Relaxed point defects in CaPbN (P4/nmm)

Each is one defect in a periodic cell, named by the atoms that it adds and removes. Nearby atoms may have rearranged, and its site needn't be the most stable one. Unless it was free, the lattice is the bulk crystal's, which may come from another functional.

One N vacancy (Ca16N15Pb16), relaxed in r2SCAN+rVV10:
47
Lattice="6.9919 6.9919 0 -6.9919 6.9919 0 0 0 10.2947" pbc="T T T"
Pb 0.874 0.874 0.309
Pb 0.874 4.358 1.643
Pb -2.634 7.866 1.643
Pb 4.382 7.866 1.643
Pb 0.874 11.374 1.643
Pb -2.622 4.37 1.655
Pb 4.37 4.37 1.655
Pb 0.874 7.866 1.669
N 0.874 4.261 3.864
N -2.622 4.37 3.898
N 4.37 4.37 3.898
N -2.731 7.866 3.864
N 0.874 7.866 3.89
N 4.479 7.866 3.864
N 0.874 11.471 3.864
Ca -0.976 2.724 4.105
Ca 2.724 2.724 4.105
Ca -4.267 6.015 4.105
Ca 6.015 6.015 4.105
Ca -0.863 6.129 4.067
Ca 2.611 6.129 4.067
Ca -0.863 9.603 4.067
Ca 2.611 9.603 4.067
Ca -2.622 4.37 6.329
Ca 0.874 4.355 6.323
Ca 4.37 4.37 6.329
Ca -2.637 7.866 6.323
Ca 0.874 7.866 6.297
Ca 4.385 7.866 6.323
Ca 0.874 11.377 6.323
N -0.847 2.595 6.531
N 2.595 2.595 6.531
N -4.397 6.145 6.531
N -0.88 6.112 6.464
N 2.628 6.112 6.464
N 6.145 6.145 6.531
N -0.88 9.62 6.464
N 2.628 9.62 6.464
Ca 0.874 0.874 6.841
Pb -0.838 6.154 8.68
Pb 2.586 6.154 8.68
Pb -0.838 9.578 8.68
Pb 2.586 9.578 8.68
Pb -1.058 2.806 8.756
Pb 2.806 2.806 8.756
Pb -4.185 5.933 8.756
Pb 5.933 5.933 8.756
